Relaxed structures from a DFT study of the hcp Ru(0001) / about 4 Å of melt-quenched TiO / hcp Ru(0001) junction

They can include metastable forms and reference structures, such as a clean host or a free molecule. Learned potentials proposed many of the starting structures, and made any amorphous part.

The stack (O13Ru120Ti13), relaxed in r2SCAN under constraints:
146
Lattice="9.3681 0 0 -4.6841 8.1131 0 0 0 37" pbc="T T F"
Ru 3.123 0 6.5
Ru 7.807 0 6.5
Ru 0.781 1.352 6.5
Ru 5.465 1.352 6.5
Ru -1.561 2.704 6.5
Ru 3.123 2.704 6.5
Ru 0.781 4.057 6.5
Ru 5.465 4.057 6.5
Ru -1.561 5.409 6.5
Ru 3.123 5.409 6.5
Ru -3.903 6.761 6.5
Ru 0.781 6.761 6.5
Ru 0 0 8.631
Ru 4.684 0 8.631
Ru 2.342 1.352 8.631
Ru 7.026 1.352 8.631
Ru 0 2.704 8.631
Ru 4.684 2.704 8.631
Ru -2.342 4.057 8.631
Ru 2.342 4.057 8.631
Ru 0 5.409 8.631
Ru 4.684 5.409 8.631
Ru -2.342 6.761 8.631
Ru 2.342 6.761 8.631
Ru 3.118 0.001 10.766
Ru 0.78 1.346 10.769
Ru 5.463 1.346 10.77
Ru -1.556 2.698 10.753
Ru 3.113 2.71 10.768
Ru 0.781 4.065 10.766
Ru 5.453 4.056 10.757
Ru -1.563 5.415 10.759
Ru 3.111 5.416 10.768
Ru 0.787 6.766 10.765
Ru 5.457 6.759 10.776
Ru 3.122 8.103 10.764
Ru -2.341 4.059 12.823
Ru 9.349 0.001 12.914
Ru 2.34 1.35 12.889
Ru 7.04 1.354 12.868
Ru 0.003 2.714 12.854
Ru 4.658 2.699 12.853
Ru 2.334 4.067 12.903
Ru -0.001 5.423 12.889
Ru 4.653 5.395 12.904
Ru -2.335 6.748 12.879
Ru -0.005 8.095 12.902
Ru 2.341 6.775 12.952
Ru 5.502 3.988 14.948
Ru 0.812 1.431 14.997
Ru 5.464 1.374 14.958
Ru -1.57 2.74 14.959
Ru 0.778 4.058 15.008
Ru -1.554 5.376 15.032
Ru 0.761 6.749 15.009
Ru 5.481 6.712 14.973
Ru 3.089 0.01 15.059
Ru 7.723 0.01 15.056
Ru 3.085 2.716 15.089
Ru 3.054 5.396 15.051
Ti 0.262 0.04 16.962
Ti 4.807 5.032 16.989
Ti 4.172 1.147 17.066
Ti -1.803 6.552 17.234
Ti 7.074 2.343 17.273
O 7.911 0.564 17.368
Ti 1.608 2.776 17.354
O -3.63 6.602 17.99
O 5.952 3.775 18.156
O 5.663 1.396 18.407
O 3.19 2.281 18.382
O 0.943 1.129 18.465
O -0.988 7.889 18.46
O 1.379 4.176 18.587
O -1.005 2.746 18.684
O -1.566 5.348 18.68
O 4.05 4.862 18.871
Ti 4.72 2.919 19.461
Ti 8.592 1.013 19.57
Ti -0.294 4.308 19.552
Ti 6.057 5.345 19.555
Ti 0.728 7.987 19.566
Ti 2.49 5.536 19.669
O 2.711 7.548 19.657
Ti 2.423 0.883 19.759
O 0.596 6.115 19.781
Ru 5.118 0.882 21.707
Ru 0.499 0.826 21.783
Ru 2.845 2.22 21.818
Ru 7.54 2.176 21.781
Ru 0.497 3.507 21.848
Ru 5.24 3.596 21.751
Ru 5.203 6.227 21.83
Ru -1.853 7.55 21.806
Ru 2.855 7.606 21.809
Ru 2.88 4.805 21.882
Ru -1.871 4.858 21.853
Ru 0.479 6.201 21.857
Ru 2.08 0.822 23.919
Ru 6.731 0.846 23.868
Ru -0.295 2.182 23.912
Ru -0.282 4.872 23.932
Ru -2.639 6.245 23.946
Ru 2.068 6.227 23.91
Ru -0.279 7.61 23.89
Ru 4.397 7.592 23.924
Ru 4.402 2.195 23.974
Ru 2.051 3.523 24.003
Ru 6.741 3.517 23.971
Ru 4.417 4.888 23.969
Ru 0.505 0.826 26.041
Ru 5.186 0.822 26.049
Ru 2.839 7.594 26.042
Ru 2.846 2.174 26.064
Ru 7.526 2.172 26.058
Ru 0.494 3.528 26.07
Ru 5.192 3.531 26.06
Ru -1.837 4.884 26.051
Ru 2.84 4.895 26.065
Ru 0.502 6.244 26.052
Ru 5.184 6.255 26.067
Ru -1.827 7.587 26.051
Ru 2.07 0.829 28.19
Ru 6.754 0.829 28.19
Ru -0.272 2.181 28.19
Ru 4.412 2.181 28.19
Ru 2.07 3.533 28.19
Ru 6.754 3.533 28.19
Ru -0.272 4.885 28.19
Ru 4.412 4.885 28.19
Ru -2.614 6.237 28.19
Ru 2.07 6.237 28.19
Ru -0.272 7.59 28.19
Ru 4.412 7.59 28.19
Ru 0.508 0.829 30.321
Ru 5.192 0.829 30.321
Ru 2.85 2.181 30.321
Ru 7.534 2.181 30.321
Ru 0.508 3.533 30.321
Ru 5.192 3.533 30.321
Ru -1.834 4.885 30.321
Ru 2.85 4.885 30.321
Ru 0.508 6.237 30.321
Ru 5.192 6.237 30.321
Ru -1.834 7.59 30.321
Ru 2.85 7.59 30.321

The stack (O13Ru120Ti13), relaxed in r2SCAN under constraints:
146
Lattice="9.3681 0 0 -4.6841 8.1131 0 0 0 37" pbc="T T F"
Ru 3.123 0 6.5
Ru 7.807 0 6.5
Ru 0.781 1.352 6.5
Ru 5.465 1.352 6.5
Ru -1.561 2.704 6.5
Ru 3.123 2.704 6.5
Ru 0.781 4.057 6.5
Ru 5.465 4.057 6.5
Ru -1.561 5.409 6.5
Ru 3.123 5.409 6.5
Ru -3.903 6.761 6.5
Ru 0.781 6.761 6.5
Ru 0 0 8.631
Ru 4.684 0 8.631
Ru 2.342 1.352 8.631
Ru 7.026 1.352 8.631
Ru 0 2.704 8.631
Ru 4.684 2.704 8.631
Ru -2.342 4.057 8.631
Ru 2.342 4.057 8.631
Ru 0 5.409 8.631
Ru 4.684 5.409 8.631
Ru -2.342 6.761 8.631
Ru 2.342 6.761 8.631
Ru 3.119 0 10.763
Ru 0.783 1.35 10.762
Ru 5.463 1.352 10.769
Ru -1.564 2.712 10.765
Ru 3.121 2.701 10.769
Ru 0.779 4.059 10.769
Ru 5.464 4.053 10.764
Ru -1.568 5.405 10.773
Ru 3.118 5.41 10.762
Ru 0.776 6.768 10.765
Ru 5.458 6.753 10.767
Ru 3.114 8.109 10.764
Ru 4.686 8.103 12.837
Ru 2.335 1.351 12.914
Ru 7.032 1.36 12.878
Ru -0.009 2.686 12.874
Ru 4.685 2.713 12.897
Ru 7.007 4.046 12.907
Ru 2.338 4.07 12.866
Ru -0.007 5.416 12.889
Ru 4.69 5.412 12.921
Ru -2.356 6.773 12.873
Ru 2.338 6.75 12.914
Ru -0.022 8.112 12.887
Ru 7.835 0.015 15.005
Ru 0.75 1.326 15.007
Ru 5.491 1.364 14.992
Ru 3.107 2.735 14.994
Ru 0.776 4.045 14.979
Ru 5.461 4.062 14.999
Ru -1.609 5.438 15.007
Ru 3.132 5.413 14.994
Ru 5.447 6.744 15.018
Ru 0.775 6.772 15.008
Ru -1.583 8.101 15.015
Ru -1.526 2.733 15.053
Ti 4.134 1.155 17.092
Ti 7.239 1.577 17.143
O 3.038 2.657 17.147
Ti 0.028 5.37 17.066
Ti 1.205 2.505 17.16
Ti 2.658 6.764 17.166
Ti -2.998 5.541 17.381
O 5.631 4.001 17.866
O 1.001 6.697 18.121
O 5.656 1.329 18.326
O -1.4 5.383 18.345
O 7.971 0.019 18.426
O 0.861 4.036 18.416
O 3.287 5.419 18.426
O 3.544 0.037 18.551
O 1.018 1.386 18.739
O 7.775 2.724 18.742
O -3.645 6.783 18.674
Ti 5.75 2.985 19.487
Ti 2.543 4.064 19.529
Ti 0.528 7.932 19.541
Ti -0.643 1.334 19.714
O 3.853 2.788 19.691
Ti -0.66 4.244 19.727
Ti 4.119 6.592 19.681
Ti -2.623 8.105 19.666
Ru 1.464 1.342 21.842
Ru 6.159 1.307 21.779
Ru 3.819 2.692 21.8
Ru 1.445 4.067 21.804
Ru 6.215 4.05 21.754
Ru -0.901 5.433 21.848
Ru 3.775 5.362 21.802
Ru -3.211 6.727 21.83
Ru 1.466 6.768 21.768
Ru -0.858 8.068 21.83
Ru 3.8 8.098 21.817
Ru -0.882 2.702 21.87
Ru 4.599 1.345 23.903
Ru 2.251 2.703 23.921
Ru 6.916 2.699 23.939
Ru 4.617 4.041 23.913
Ru 2.245 5.406 23.946
Ru -2.449 8.1 23.915
Ru 2.237 8.096 23.925
Ru -0.075 1.34 23.959
Ru -0.089 4.056 23.967
Ru -2.437 5.395 23.984
Ru 4.605 6.738 23.954
Ru -0.063 6.752 23.953
Ru 3.811 2.688 26.049
Ru 3.811 5.389 26.049
Ru -0.876 8.111 26.047
Ru 1.473 1.348 26.062
Ru 6.146 1.338 26.05
Ru -0.879 2.692 26.058
Ru 1.469 4.045 26.057
Ru 6.147 4.042 26.061
Ru -0.873 5.407 26.064
Ru 1.475 6.75 26.067
Ru -3.22 6.757 26.066
Ru 3.809 8.099 26.054
Ru -0.099 1.342 28.193
Ru 4.585 1.342 28.193
Ru 2.243 2.695 28.193
Ru 6.927 2.695 28.193
Ru -0.099 4.047 28.193
Ru 4.585 4.047 28.193
Ru -2.441 5.399 28.193
Ru 2.243 5.399 28.193
Ru -0.099 6.751 28.193
Ru 4.585 6.751 28.193
Ru -2.441 8.103 28.193
Ru 2.243 8.103 28.193
Ru 1.462 1.342 30.324
Ru 6.146 1.342 30.324
Ru -0.88 2.695 30.324
Ru 3.804 2.695 30.324
Ru 1.462 4.047 30.324
Ru 6.146 4.047 30.324
Ru -0.88 5.399 30.324
Ru 3.804 5.399 30.324
Ru -3.222 6.751 30.324
Ru 1.462 6.751 30.324
Ru -0.88 8.103 30.324
Ru 3.804 8.103 30.324

The stack (O13Ru120Ti13), relaxed in r2SCAN under constraints:
146
Lattice="9.3681 0 0 -4.6841 8.1131 0 0 0 37" pbc="T T F"
Ru 3.123 0 6.5
Ru 7.807 0 6.5
Ru 0.781 1.352 6.5
Ru 5.465 1.352 6.5
Ru -1.561 2.704 6.5
Ru 3.123 2.704 6.5
Ru 0.781 4.057 6.5
Ru 5.465 4.057 6.5
Ru -1.561 5.409 6.5
Ru 3.123 5.409 6.5
Ru -3.903 6.761 6.5
Ru 0.781 6.761 6.5
Ru 0 0 8.631
Ru 4.684 0 8.631
Ru 2.342 1.352 8.631
Ru 7.026 1.352 8.631
Ru 0 2.704 8.631
Ru 4.684 2.704 8.631
Ru -2.342 4.057 8.631
Ru 2.342 4.057 8.631
Ru 0 5.409 8.631
Ru 4.684 5.409 8.631
Ru -2.342 6.761 8.631
Ru 2.342 6.761 8.631
Ru 3.116 0.006 10.757
Ru 7.815 0 10.766
Ru 0.772 1.36 10.785
Ru 5.465 1.354 10.759
Ru -1.551 2.71 10.761
Ru 3.114 2.705 10.766
Ru 0.776 4.054 10.769
Ru 5.465 4.055 10.763
Ru -1.563 5.411 10.768
Ru 3.119 5.4 10.765
Ru -3.909 6.773 10.761
Ru 0.776 6.754 10.759
Ru 4.672 0.004 12.824
Ru 9.364 0.004 12.909
Ru 2.34 1.34 12.919
Ru 7.039 1.372 12.884
Ru 4.679 2.711 12.866
Ru 2.33 4.048 12.908
Ru -2.333 4.051 12.854
Ru -0.019 5.418 12.9
Ru 4.693 5.419 12.86
Ru -2.343 6.768 12.879
Ru 2.337 6.754 12.862
Ru -0.013 2.713 12.952
Ru 5.486 1.319 14.943
Ru 7.77 0.001 14.982
Ru 3.112 2.715 15.004
Ru 7.752 2.701 15.046
Ru 0.75 4.1 15.01
Ru 5.472 4.068 15.046
Ru -1.665 5.418 15.049
Ru 3.157 5.429 14.982
Ru -3.89 6.761 15.003
Ru 0.777 6.807 14.991
Ru -1.542 8.077 15.039
Ru 0.746 1.365 15.07
Ti 5.076 2.316 17.054
Ti -0.543 5.853 17.119
Ti 2.301 6.238 17.148
Ti 8.127 1.144 17.224
O 0.787 1.516 17.231
Ti 2.087 3.114 17.229
O 0.776 4.463 17.157
Ti 5.015 5.38 17.236
Ti 2.28 0.223 17.319
O 3.436 1.854 18.015
O 3.297 4.703 17.979
O 3.448 7.479 18.032
O 6.284 1.337 18.308
O -1.053 7.398 18.298
O 5.506 3.774 18.441
O -3.517 6.901 18.388
O 1.099 6.374 18.719
O -1.293 4.752 18.767
O -0.798 1.697 19.361
Ti 7.099 2.999 19.386
Ti 0.591 8.086 19.436
O 1.792 3.276 19.462
Ti 3.78 3.478 19.575
Ti 0.584 4.692 19.606
Ti 4.556 7.982 19.602
Ti -2.106 6.345 19.691
Ru 3.91 1.603 21.65
Ru -0.774 1.681 21.614
Ru 6.234 2.997 21.644
Ru 1.61 0.262 21.655
Ru 6.245 0.253 21.667
Ru 1.6 2.97 21.652
Ru -0.786 4.321 21.724
Ru 3.904 4.392 21.727
Ru -3.183 5.652 21.725
Ru 1.587 5.697 21.73
Ru 3.873 7.001 21.695
Ru -0.738 7.062 21.657
Ru 0.012 0.285 23.743
Ru 4.703 0.31 23.813
Ru 2.356 1.627 23.778
Ru 7.041 1.651 23.77
Ru 0.01 2.981 23.756
Ru 4.673 2.982 23.821
Ru -2.354 4.344 23.834
Ru 2.334 4.332 23.797
Ru 0.003 5.694 23.792
Ru -2.35 7.055 23.781
Ru 4.682 5.711 23.901
Ru 2.345 7.067 23.866
Ru 1.562 0.29 25.924
Ru 6.252 0.302 25.933
Ru -0.774 1.642 25.91
Ru 3.898 1.636 25.932
Ru 1.559 2.984 25.926
Ru 6.245 2.981 25.925
Ru -0.772 4.338 25.925
Ru 3.897 4.337 25.93
Ru -3.111 5.704 25.943
Ru 1.558 5.693 25.933
Ru -0.777 7.047 25.919
Ru 3.912 7.067 25.937
Ru 0 0.288 28.06
Ru 4.684 0.288 28.06
Ru 2.342 1.64 28.06
Ru 7.026 1.64 28.06
Ru 0 2.992 28.06
Ru 4.684 2.992 28.06
Ru -2.342 4.345 28.06
Ru 2.342 4.345 28.06
Ru 0 5.697 28.06
Ru 4.684 5.697 28.06
Ru -2.342 7.049 28.06
Ru 2.342 7.049 28.06
Ru 1.561 0.288 30.191
Ru 6.246 0.288 30.191
Ru -0.781 1.64 30.191
Ru 3.904 1.64 30.191
Ru 1.561 2.992 30.191
Ru 6.246 2.992 30.191
Ru -0.781 4.345 30.191
Ru 3.903 4.345 30.191
Ru -3.123 5.697 30.191
Ru 1.561 5.697 30.191
Ru -0.781 7.049 30.191
Ru 3.903 7.049 30.191

One of the parted halves (O4Ru60Ti5), relaxed in r2SCAN with the first 24 atoms held:
69
Lattice="9.3681 0 0 -4.6841 8.1131 0 0 0 37" pbc="T T F"
Ru 3.123 0 6.5
Ru 7.807 0 6.5
Ru 0.781 1.352 6.5
Ru 5.465 1.352 6.5
Ru -1.561 2.704 6.5
Ru 3.123 2.704 6.5
Ru 0.781 4.057 6.5
Ru 5.465 4.057 6.5
Ru -1.561 5.409 6.5
Ru 3.123 5.409 6.5
Ru -3.903 6.761 6.5
Ru 0.781 6.761 6.5
Ru 0 0 8.631
Ru 4.684 0 8.631
Ru 2.342 1.352 8.631
Ru 7.026 1.352 8.631
Ru 0 2.704 8.631
Ru 4.684 2.704 8.631
Ru -2.342 4.057 8.631
Ru 2.342 4.057 8.631
Ru 0 5.409 8.631
Ru 4.684 5.409 8.631
Ru -2.342 6.761 8.631
Ru 2.342 6.761 8.631
Ru 0.775 1.341 10.759
Ru 5.461 1.353 10.771
Ru -1.552 2.702 10.755
Ru 3.125 2.713 10.758
Ru 0.78 4.063 10.767
Ru 5.457 4.061 10.759
Ru -1.561 5.418 10.761
Ru 3.126 5.41 10.762
Ru 0.775 6.753 10.757
Ru 5.461 6.764 10.772
Ru -1.568 8.099 10.765
Ru 3.134 8.111 10.762
Ru -2.331 4.057 12.843
Ru 2.34 1.353 12.851
Ru 7.032 1.368 12.851
Ru 0.019 2.693 12.862
Ru 4.662 2.691 12.88
Ru 2.351 4.066 12.877
Ru -0.005 5.42 12.93
Ru 4.666 5.399 12.937
Ru -2.344 6.752 12.943
Ru 2.347 6.764 12.874
Ru 0.022 8.092 12.857
Ru 9.354 0.022 12.972
Ru 7.705 0.006 15.011
Ru 3.152 0.061 14.962
Ru -1.528 2.745 14.989
Ru 3.064 2.723 15.049
Ru 5.527 3.997 14.958
Ru 0.774 4.06 14.958
Ru 3.056 5.395 15.029
Ru 0.783 6.735 14.976
Ru 5.441 6.752 15.019
Ru 5.44 1.321 15.089
Ru 0.806 1.401 15.052
Ru -1.53 5.37 15.052
Ti 8.963 0.264 17.006
Ti 4.728 4.836 16.951
Ti -2.077 7.126 17.027
Ti 6.753 2.362 17.123
Ti 3.926 1.735 17.157
O 5.377 6.71 17.312
O 5.047 3.135 17.899
O 3.321 0.277 18.126
O 7.919 1.335 18.076

One of the parted halves (O9Ru60Ti8), relaxed in r2SCAN with the first 24 atoms held:
77
Lattice="9.3681 0 0 -4.6841 8.1131 0 0 0 37" pbc="T T F"
Ru 2.07 0.829 28.19
Ru 6.754 0.829 28.19
Ru -0.272 2.181 28.19
Ru 4.412 2.181 28.19
Ru 2.07 3.533 28.19
Ru 6.754 3.533 28.19
Ru -0.272 4.885 28.19
Ru 4.412 4.885 28.19
Ru -2.614 6.237 28.19
Ru 2.07 6.237 28.19
Ru -0.272 7.59 28.19
Ru 4.412 7.59 28.19
Ru 0.508 0.829 30.321
Ru 5.192 0.829 30.321
Ru 2.85 2.181 30.321
Ru 7.534 2.181 30.321
Ru 0.508 3.533 30.321
Ru 5.192 3.533 30.321
Ru -1.834 4.885 30.321
Ru 2.85 4.885 30.321
Ru 0.508 6.237 30.321
Ru 5.192 6.237 30.321
Ru -1.834 7.59 30.321
Ru 2.85 7.59 30.321
Ti 1.017 2.569 18.122
O 0.545 0.664 18.508
O 2.739 1.975 18.507
O 1.244 4.349 18.5
O 5.362 1.571 18.692
O -0.824 2.822 18.651
O -2.161 5.326 18.668
O 4.043 4.657 18.866
Ti -0.68 4.649 19.445
Ti 4.197 2.761 19.498
O 2.714 7.588 19.453
Ti 8.444 1.141 19.604
Ti 2.387 5.552 19.555
O 0.419 6.311 19.618
Ti 5.547 0.051 19.667
Ti 5.675 5.256 19.692
Ti 1.971 0.726 19.874
Ru 0.438 0.846 21.829
Ru 2.874 2.211 21.82
Ru 7.523 2.191 21.833
Ru 0.514 3.503 21.805
Ru 5.224 3.564 21.787
Ru -1.842 4.841 21.826
Ru 2.886 4.829 21.802
Ru 0.457 6.219 21.789
Ru 5.222 6.279 21.818
Ru -1.827 7.542 21.807
Ru 2.869 7.603 21.782
Ru 5.166 0.878 21.851
Ru 2.082 0.817 23.943
Ru 6.754 0.834 23.9
Ru -0.285 2.209 23.926
Ru 2.058 3.533 23.947
Ru -0.273 4.875 23.895
Ru 2.066 6.223 23.873
Ru -0.276 7.594 23.906
Ru 4.392 7.582 23.939
Ru 4.396 2.199 23.985
Ru 6.744 3.531 23.985
Ru 4.409 4.892 23.952
Ru -2.626 6.243 23.956
Ru 0.502 0.831 26.042
Ru 0.51 6.237 26.047
Ru 2.839 7.584 26.048
Ru 5.187 0.824 26.056
Ru 2.842 2.183 26.062
Ru 7.532 2.177 26.057
Ru 0.504 3.537 26.067
Ru 5.19 3.539 26.062
Ru -1.826 4.887 26.055
Ru 2.842 4.892 26.054
Ru 5.187 6.25 26.07
Ru -1.824 7.588 26.058

One of the parted halves (O9Ru60Ti8, net moment 0.9 μB), relaxed in r2SCAN with the first 24 atoms held:
77
Lattice="9.3681 0 0 -4.6841 8.1131 0 0 0 37" pbc="T T F"
Ru 2.07 0.829 28.19
Ru 6.754 0.829 28.19
Ru -0.272 2.181 28.19
Ru 4.412 2.181 28.19
Ru 2.07 3.533 28.19
Ru 6.754 3.533 28.19
Ru -0.272 4.885 28.19
Ru 4.412 4.885 28.19
Ru -2.614 6.237 28.19
Ru 2.07 6.237 28.19
Ru -0.272 7.59 28.19
Ru 4.412 7.59 28.19
Ru 0.508 0.829 30.321
Ru 5.192 0.829 30.321
Ru 2.85 2.181 30.321
Ru 7.534 2.181 30.321
Ru 0.508 3.533 30.321
Ru 5.192 3.533 30.321
Ru -1.834 4.885 30.321
Ru 2.85 4.885 30.321
Ru 0.508 6.237 30.321
Ru 5.192 6.237 30.321
Ru -1.834 7.59 30.321
Ru 2.85 7.59 30.321
Ti 1.009 2.53 17.999
O 0.561 0.639 18.512
O 2.719 1.944 18.528
O 1.254 4.287 18.521
O -0.808 2.778 18.637
O 5.344 1.543 18.694
O -2.142 5.275 18.676
O 4.054 4.629 18.866
Ti -0.654 4.595 19.446
O 2.705 7.569 19.445
Ti 4.18 2.74 19.496
Ti 8.453 1.102 19.588
Ti 2.387 5.522 19.551
O 0.429 6.273 19.612
Ti 5.533 0.024 19.669
Ti 5.692 5.224 19.695
Ti 1.994 0.658 19.866
Ru 0.442 0.855 21.803
Ru 2.869 2.207 21.815
Ru 7.529 2.191 21.828
Ru 0.501 3.521 21.835
Ru 5.224 3.56 21.79
Ru -1.842 4.836 21.836
Ru 2.884 4.82 21.8
Ru 0.456 6.208 21.789
Ru 5.221 6.283 21.811
Ru -1.82 7.537 21.799
Ru 2.866 7.604 21.779
Ru 5.166 0.877 21.851
Ru 2.081 0.818 23.944
Ru 6.755 0.834 23.896
Ru -0.286 2.207 23.929
Ru -0.275 4.878 23.909
Ru 4.41 4.895 23.948
Ru 2.067 6.223 23.872
Ru -0.275 7.597 23.91
Ru 4.393 7.584 23.935
Ru 4.392 2.198 23.983
Ru 2.057 3.533 23.953
Ru 6.743 3.529 23.983
Ru -2.63 6.246 23.955
Ru 0.502 0.829 26.04
Ru 0.511 6.238 26.048
Ru 2.84 7.584 26.045
Ru 5.188 0.825 26.056
Ru 2.841 2.182 26.062
Ru 7.53 2.177 26.057
Ru 0.503 3.537 26.069
Ru 5.19 3.538 26.06
Ru -1.829 4.886 26.055
Ru 2.843 4.894 26.054
Ru 5.186 6.25 26.069
Ru -1.824 7.587 26.057

One of the parted halves (O5Ru60Ti5), relaxed in r2SCAN with the first 24 atoms held:
70
Lattice="9.3681 0 0 -4.6841 8.1131 0 0 0 37" pbc="T T F"
Ru 3.123 0 6.5
Ru 7.807 0 6.5
Ru 0.781 1.352 6.5
Ru 5.465 1.352 6.5
Ru -1.561 2.704 6.5
Ru 3.123 2.704 6.5
Ru 0.781 4.057 6.5
Ru 5.465 4.057 6.5
Ru -1.561 5.409 6.5
Ru 3.123 5.409 6.5
Ru -3.903 6.761 6.5
Ru 0.781 6.761 6.5
Ru 0 0 8.631
Ru 4.684 0 8.631
Ru 2.342 1.352 8.631
Ru 7.026 1.352 8.631
Ru 0 2.704 8.631
Ru 4.684 2.704 8.631
Ru -2.342 4.057 8.631
Ru 2.342 4.057 8.631
Ru 0 5.409 8.631
Ru 4.684 5.409 8.631
Ru -2.342 6.761 8.631
Ru 2.342 6.761 8.631
Ru -1.565 2.711 10.75
Ru 0.78 1.35 10.77
Ru 5.451 1.339 10.756
Ru 3.122 2.699 10.758
Ru 0.775 4.065 10.759
Ru 5.462 4.06 10.763
Ru -1.561 5.412 10.772
Ru 3.117 5.418 10.767
Ru 0.774 6.768 10.774
Ru 5.464 6.753 10.757
Ru -1.555 8.109 10.76
Ru 3.11 8.097 10.768
Ru 7.028 1.355 12.848
Ru 2.346 4.048 12.844
Ru 2.342 1.359 12.907
Ru -0.023 2.703 12.851
Ru 4.684 2.698 12.857
Ru -2.343 4.059 12.879
Ru -0.017 5.412 12.936
Ru 4.678 5.415 12.918
Ru -2.339 6.773 12.908
Ru 2.322 6.751 12.944
Ru 4.685 8.092 12.854
Ru 4.672 0.009 12.972
Ru 7.813 0.055 14.994
Ru 0.728 1.324 15.005
Ru 5.462 1.39 14.988
Ru 3.13 2.74 15.008
Ru 7.793 2.7 14.977
Ru 0.832 3.994 14.989
Ru 5.447 4.056 14.956
Ru 3.174 5.35 15.029
Ru -1.637 5.373 15.036
Ru 5.473 6.732 14.968
Ru -1.637 8.089 14.996
Ru 0.714 6.769 15.079
Ti -0.01 4.75 16.989
Ti 2.746 6.871 17.024
Ti 1.751 2.077 17.076
Ti 4.8 0.553 17.27
O 0.797 6.675 17.331
Ti 7.967 1.582 17.396
O 3.122 1.062 17.837
O 0.051 2.928 17.844
O 6.197 1.482 17.998
O 3.75 8.034 18.037

One of the parted halves (O8Ru60Ti8), relaxed in r2SCAN with the first 24 atoms held:
76
Lattice="9.3681 0 0 -4.6841 8.1131 0 0 0 37" pbc="T T F"
Ru -0.099 1.342 28.193
Ru 4.585 1.342 28.193
Ru 2.243 2.695 28.193
Ru 6.927 2.695 28.193
Ru -0.099 4.047 28.193
Ru 4.585 4.047 28.193
Ru -2.441 5.399 28.193
Ru 2.243 5.399 28.193
Ru -0.099 6.751 28.193
Ru 4.585 6.751 28.193
Ru -2.441 8.103 28.193
Ru 2.243 8.103 28.193
Ru 1.462 1.342 30.324
Ru 6.146 1.342 30.324
Ru -0.88 2.695 30.324
Ru 3.804 2.695 30.324
Ru 1.462 4.047 30.324
Ru 6.146 4.047 30.324
Ru -0.88 5.399 30.324
Ru 3.804 5.399 30.324
Ru -3.222 6.751 30.324
Ru 1.462 6.751 30.324
Ru -0.88 8.103 30.324
Ru 3.804 8.103 30.324
O -0.774 5.402 18.675
O 5.577 5.106 18.844
O 2.377 5.805 18.891
O 7.452 2.523 18.987
O 0.999 2.618 18.967
O -3.716 7.852 19.001
O 3.788 2.646 19.41
Ti 5.728 3.307 19.537
Ti -2.349 6.331 19.516
O -0.963 7.836 19.498
Ti 2.353 1.14 19.562
Ti -0.551 3.812 19.627
Ti 2.363 4.003 19.584
Ti 4.147 6.362 19.616
Ti -0.457 1.153 19.685
Ti 0.582 6.534 19.668
Ru 3.845 2.67 21.748
Ru 1.461 1.333 21.796
Ru 6.176 1.33 21.84
Ru 6.219 4.028 21.775
Ru 1.433 4.12 21.754
Ru -0.878 5.392 21.818
Ru 3.805 5.376 21.772
Ru -3.229 6.708 21.833
Ru -0.859 8.086 21.777
Ru 3.779 8.099 21.758
Ru -0.85 2.68 21.899
Ru 1.495 6.769 21.883
Ru 4.596 1.344 23.857
Ru 2.255 2.709 23.893
Ru 6.919 2.689 23.941
Ru 4.594 4.035 23.912
Ru -0.086 6.754 23.93
Ru -2.438 8.103 23.899
Ru 6.929 0.015 23.994
Ru -0.092 1.332 23.986
Ru -0.095 4.044 23.983
Ru -2.445 5.417 23.959
Ru 2.251 5.399 23.969
Ru 4.592 6.749 23.981
Ru 3.805 0 26.048
Ru 3.81 2.687 26.038
Ru 1.477 1.343 26.058
Ru 6.131 1.345 26.072
Ru -0.876 2.692 26.069
Ru 1.467 4.04 26.065
Ru 6.142 4.049 26.053
Ru -0.876 5.402 26.062
Ru 3.812 5.386 26.059
Ru -3.215 6.759 26.072
Ru 1.46 6.75 26.073
Ru 3.812 8.1 26.068

One of the parted halves (O7Ru60Ti7), relaxed in r2SCAN with the first 24 atoms held:
74
Lattice="9.3681 0 0 -4.6841 8.1131 0 0 0 37" pbc="T T F"
Ru 3.123 0 6.5
Ru 7.807 0 6.5
Ru 0.781 1.352 6.5
Ru 5.465 1.352 6.5
Ru -1.561 2.704 6.5
Ru 3.123 2.704 6.5
Ru 0.781 4.057 6.5
Ru 5.465 4.057 6.5
Ru -1.561 5.409 6.5
Ru 3.123 5.409 6.5
Ru -3.903 6.761 6.5
Ru 0.781 6.761 6.5
Ru 0 0 8.631
Ru 4.684 0 8.631
Ru 2.342 1.352 8.631
Ru 7.026 1.352 8.631
Ru 0 2.704 8.631
Ru 4.684 2.704 8.631
Ru -2.342 4.057 8.631
Ru 2.342 4.057 8.631
Ru 0 5.409 8.631
Ru 4.684 5.409 8.631
Ru -2.342 6.761 8.631
Ru 2.342 6.761 8.631
Ru 3.119 0.008 10.75
Ru 0.771 1.363 10.779
Ru 5.461 1.356 10.761
Ru -1.548 2.71 10.755
Ru 3.113 2.709 10.763
Ru 0.778 4.054 10.768
Ru 5.46 4.056 10.762
Ru -1.556 5.404 10.766
Ru 3.118 5.404 10.765
Ru 0.78 6.753 10.761
Ru 5.452 6.77 10.759
Ru 3.128 8.108 10.771
Ru -2.346 6.772 12.844
Ru -0.003 8.107 12.812
Ru -0.007 0.011 12.917
Ru 2.332 1.345 12.902
Ru 7.032 1.365 12.868
Ru 4.68 2.713 12.864
Ru 2.337 4.046 12.925
Ru 7.012 4.037 12.856
Ru 0.009 5.422 12.923
Ru 4.697 5.408 12.854
Ru 2.332 6.745 12.884
Ru -0.005 2.718 12.968
Ru 5.468 1.327 14.943
Ru 7.763 0.028 14.985
Ru 3.114 2.714 15.001
Ru 7.787 2.693 14.979
Ru 0.769 4.069 15.041
Ru -1.636 5.38 14.954
Ru 3.163 5.426 15.009
Ru -3.885 6.773 15.001
Ru -1.534 8.073 14.997
Ru 0.754 1.392 15.078
Ru 0.745 6.828 15.094
Ru 5.493 4.04 15.155
Ti -0.71 5.652 17.019
Ti 5.335 2.098 17.147
Ti 2.381 6.029 17.148
Ti 2.405 0.231 17.238
Ti 5.214 5.704 17.177
Ti 8.412 0.781 17.279
Ti 2.366 3.187 17.283
O 0.914 1.47 17.377
O 0.909 4.583 17.395
O 3.558 1.664 17.905
O 3.547 4.562 17.877
O -2.322 6.515 17.88
O 3.815 7.133 17.931
O 6.951 1.671 17.969
